Relaxed structures: P63/mmc AgAlO2(11-20) on C2/c BiVO4(110)

1 cell of AgAlO2(11-20) on 2 of BiVO4(110), with [1-100] along [001]; the film is strained by +3.5% and +2.8% in the plane and −1.1% along its normal. The learned potential PET-MAD placed the film on the substrate, for up to three pairs of terminations. DFT then relaxed up to 6 Å on each side of the interface, with the rest of the substrate held and the rest of the film rigid, and the same atoms of each slab alone.

The interface (26 Ag, 26 Al, 16 Bi, 116 O and 16 V atoms), relaxed in r2SCAN+rVV10:
200
Lattice="5.1104 0 0 0.0016 12.6461 0 0 0 50.4" pbc="T T F"
O 2.999 3.998 7.036
O 0.445 10.321 7.036
Bi 1.324 2.122 7.269
Bi 3.88 8.445 7.269
O 4.467 6.286 7.449
O 1.913 12.609 7.449
O 4.568 1.022 7.912
O 2.014 7.345 7.912
V 3.949 4.812 8.112
V 1.394 11.135 8.112
O 0.271 3.776 8.407
O 2.827 10.099 8.407
O 2.407 2.218 9.121
O 4.963 8.541 9.121
V 3.817 1.169 9.412
V 1.262 7.492 9.412
O 3.133 5.037 9.65
O 0.578 11.36 9.65
O 0.594 6.094 10.179
O 3.15 12.417 10.179
O 5.006 1.76 10.446
O 2.451 8.083 10.446
Bi 1.328 3.891 10.507
Bi 3.884 10.214 10.507
Bi 1.304 0.146 11.757
Bi 3.86 6.469 11.757
O 2.586 2.226 11.871
O 0.032 8.549 11.871
O 4.549 4.168 12.1
O 1.995 10.491 12.1
O 1.994 5.145 12.532
O 4.55 11.468 12.532
V 3.836 2.811 12.889
V 1.282 9.134 12.889
O 0.003 1.681 13.18
O 2.559 8.004 13.18
O 2.558 0.281 13.776
O 0.004 6.604 13.776
V 1.281 5.473 14.067
V 3.837 11.796 14.067
O 3.123 3.14 14.424
O 0.569 9.463 14.424
O 0.568 4.116 14.856
O 3.124 10.439 14.856
O 2.558 6.018 15.099
O 0.004 12.341 15.099
Bi 1.28 1.78 15.231
Bi 3.836 8.103 15.231
Bi 3.835 4.433 16.405
Bi 1.281 10.756 16.405
O 2.557 0.195 16.536
O 0.003 6.518 16.536
O 4.548 2.097 16.78
O 1.993 8.42 16.78
O 1.992 3.074 17.212
O 4.548 9.397 17.212
V 3.834 0.74 17.569
V 1.28 7.063 17.569
O 2.557 5.932 17.86
O 0.003 12.255 17.86
O 0.002 4.533 18.456
O 2.558 10.856 18.456
V 1.279 3.402 18.747
V 3.835 9.725 18.747
O 3.121 1.069 19.104
O 0.567 7.392 19.104
O 0.609 2.051 19.539
O 3.154 8.399 19.588
O 2.562 3.977 19.761
O 5.094 10.328 19.757
Bi 3.818 5.983 19.853
Bi 1.212 12.322 19.906
Bi 3.833 2.334 21.143
Bi 1.162 8.696 21.12
O 0.05 4.402 21.22
O 2.009 6.354 21.326
O 4.564 0.022 21.445
O 2.328 10.784 21.396
V 1.406 4.964 22.121
O 2.145 1.055 22.153
O 4.385 7.458 22.276
V 3.717 11.381 22.282
O 4.873 10.095 22.434
O 2.668 3.876 22.466
O 5.046 2.408 23.247
O 1.883 8.377 23.267
V 1.346 1.397 23.635
V 3.426 7.673 23.638
O 0.804 5.407 23.671
O 3.36 11.645 23.875
O 0.818 0.009 24.379
Bi 0.68 10.184 24.514
Bi 4.521 4.085 24.585
O 3.296 6.274 24.563
O 2.198 2.32 24.81
O 3.997 8.874 24.85
Ag 1.294 6.496 26.069
Ag 4.378 0.212 26.2
O 1.493 8.744 26.231
O 0.997 4.221 26.268
O 4.239 2.335 26.377
Al 2.526 3.058 26.436
Al 3.175 9.501 26.428
O 4.654 10.674 26.421
Ag 1.935 0.093 27.646
O 3.481 4.273 27.637
Ag 3.742 6.426 27.598
Al 0.077 3.28 27.695
Al 0.503 9.639 27.708
O 2.188 10.595 27.672
O 1.737 2.246 27.802
O 3.946 8.585 27.758
Ag 1.152 6.487 29.03
Ag 4.52 0.172 29.07
O 1.015 4.304 29.091
O 1.283 8.674 29.12
O 4.665 10.614 29.124
O 4.402 2.374 29.154
Al 2.715 3.343 29.157
Al 2.973 9.656 29.16
Ag 1.987 0.201 30.517
Al 0.224 3.363 30.538
O 3.624 4.351 30.524
Ag 3.683 6.522 30.504
Al 0.342 9.679 30.544
O 2.05 10.658 30.524
O 1.929 2.384 30.563
O 3.746 8.691 30.563
Ag 4.552 0.21 31.955
O 4.546 2.397 31.955
Al 2.835 3.374 31.954
O 1.126 4.35 31.954
Ag 1.118 6.534 31.955
O 1.125 8.718 31.955
Al 2.839 9.695 31.954
O 4.551 10.671 31.955
Ag 1.997 0.21 33.374
O 1.991 2.397 33.373
Al 0.28 3.374 33.373
O 3.681 4.35 33.373
Ag 3.673 6.534 33.373
O 3.68 8.718 33.374
Al 0.284 9.695 33.373
O 1.996 10.671 33.373
Ag 4.552 0.21 34.792
O 4.546 2.397 34.792
Al 2.835 3.374 34.791
O 1.126 4.35 34.791
Ag 1.118 6.534 34.792
O 1.125 8.718 34.792
Al 2.839 9.695 34.791
O 4.551 10.671 34.792
Ag 1.997 0.21 36.211
O 1.991 2.397 36.21
Al 0.28 3.374 36.21
O 3.681 4.35 36.21
Ag 3.673 6.534 36.21
O 3.68 8.718 36.211
Al 0.284 9.695 36.21
O 1.996 10.671 36.21
Ag 4.552 0.21 37.629
O 4.546 2.397 37.629
Al 2.835 3.374 37.628
O 1.126 4.35 37.628
Ag 1.118 6.534 37.629
O 1.125 8.718 37.629
Al 2.839 9.695 37.628
O 4.551 10.671 37.629
O 1.985 2.393 39.033
O 3.684 4.355 39.032
O 3.688 8.714 39.032
O 1.991 10.678 39.033
Ag 1.984 0.213 39.055
Al 0.278 3.376 39.069
Ag 3.689 6.536 39.055
Al 0.284 9.697 39.069
Al 2.835 3.374 40.397
Al 2.839 9.697 40.397
Ag 4.509 0.213 40.49
O 4.521 2.407 40.478
O 1.153 4.34 40.478
Ag 1.166 6.536 40.49
O 1.155 8.73 40.479
O 4.523 10.663 40.479
Ag 1.908 0.212 41.918
O 1.911 2.359 41.856
O 3.764 4.387 41.859
Ag 3.769 6.536 41.917
O 3.764 8.682 41.859
O 1.913 10.709 41.857
Al 0.281 3.374 42.018
Al 0.283 9.697 42.017
Al 2.837 3.372 43.035
Al 2.84 9.697 43.036
O 4.306 2.399 43.318
O 1.371 4.346 43.322
O 1.371 8.723 43.321
O 4.308 10.668 43.322
Ag 4.35 0.211 43.359
Ag 1.33 6.535 43.36

The strained slab of P63/mmc AgAlO2(11-20) alone (26 Ag, 26 Al and 52 O atoms), relaxed in r2SCAN+rVV10:
104
Lattice="5.1104 0 0 0.0016 12.6461 0 0 0 30.24" pbc="T T F"
Ag 4.357 0.208 6.557
O 4.297 2.401 6.59
O 1.359 4.338 6.59
Ag 1.302 6.531 6.556
O 1.361 8.725 6.59
O 4.3 10.661 6.589
Al 2.828 3.37 6.878
Al 2.83 9.693 6.878
Al 0.273 3.37 7.902
Al 0.275 9.693 7.902
Ag 1.904 0.208 8.001
Ag 3.754 6.531 8.001
O 1.907 2.354 8.058
O 3.75 4.386 8.058
O 3.752 8.677 8.058
O 1.909 10.709 8.058
Ag 4.502 0.209 9.422
O 4.514 2.401 9.43
O 1.141 4.34 9.429
Ag 1.155 6.532 9.421
O 1.144 8.724 9.429
O 4.517 10.663 9.429
Al 2.827 3.37 9.515
Al 2.83 9.693 9.515
Al 0.272 3.37 10.846
Al 0.275 9.693 10.846
Ag 1.976 0.209 10.862
O 1.976 2.388 10.876
O 3.679 4.353 10.876
Ag 3.68 6.532 10.861
O 3.681 8.711 10.876
O 1.98 10.675 10.876
Ag 4.544 0.208 12.283
O 4.538 2.395 12.283
Al 2.827 3.371 12.283
O 1.117 4.348 12.283
Ag 1.109 6.531 12.283
O 1.117 8.716 12.284
Al 2.831 9.693 12.283
O 4.543 10.669 12.283
Ag 1.989 0.208 13.702
O 1.983 2.395 13.702
Al 0.272 3.371 13.701
O 3.673 4.348 13.701
Ag 3.665 6.531 13.701
O 3.672 8.716 13.702
Al 0.275 9.693 13.701
O 1.988 10.669 13.702
Ag 4.544 0.208 15.12
O 4.538 2.395 15.12
Al 2.827 3.371 15.12
O 1.117 4.348 15.12
Ag 1.109 6.531 15.12
O 1.117 8.716 15.121
Al 2.831 9.693 15.12
O 4.543 10.669 15.12
Ag 1.989 0.208 16.539
O 1.983 2.395 16.539
Al 0.272 3.371 16.538
O 3.673 4.348 16.538
Ag 3.665 6.531 16.538
O 3.672 8.716 16.539
Al 0.275 9.693 16.538
O 1.988 10.669 16.539
Ag 4.544 0.208 17.957
O 4.538 2.395 17.957
Al 2.827 3.371 17.957
O 1.117 4.348 17.957
Ag 1.109 6.531 17.957
O 1.117 8.716 17.958
Al 2.831 9.693 17.957
O 4.543 10.669 17.957
Ag 1.976 0.21 19.384
O 1.976 2.39 19.361
Al 0.27 3.373 19.397
O 3.676 4.353 19.36
Ag 3.681 6.534 19.383
O 3.68 8.712 19.36
Al 0.276 9.694 19.397
O 1.983 10.675 19.361
Al 2.827 3.372 20.726
Al 2.831 9.695 20.726
Ag 4.501 0.21 20.819
O 4.512 2.405 20.807
O 1.144 4.338 20.807
Ag 1.157 6.534 20.818
O 1.147 8.728 20.807
O 4.515 10.661 20.807
Ag 1.899 0.21 22.246
O 1.902 2.357 22.184
O 3.756 4.385 22.187
Ag 3.761 6.534 22.246
O 3.756 8.679 22.188
O 1.905 10.706 22.186
Al 0.273 3.372 22.346
Al 0.275 9.694 22.345
Al 2.829 3.37 23.363
Al 2.831 9.694 23.365
O 4.298 2.397 23.647
O 1.363 8.721 23.649
Ag 4.342 0.209 23.688
O 1.363 4.344 23.651
Ag 1.322 6.533 23.689
O 4.3 10.666 23.651
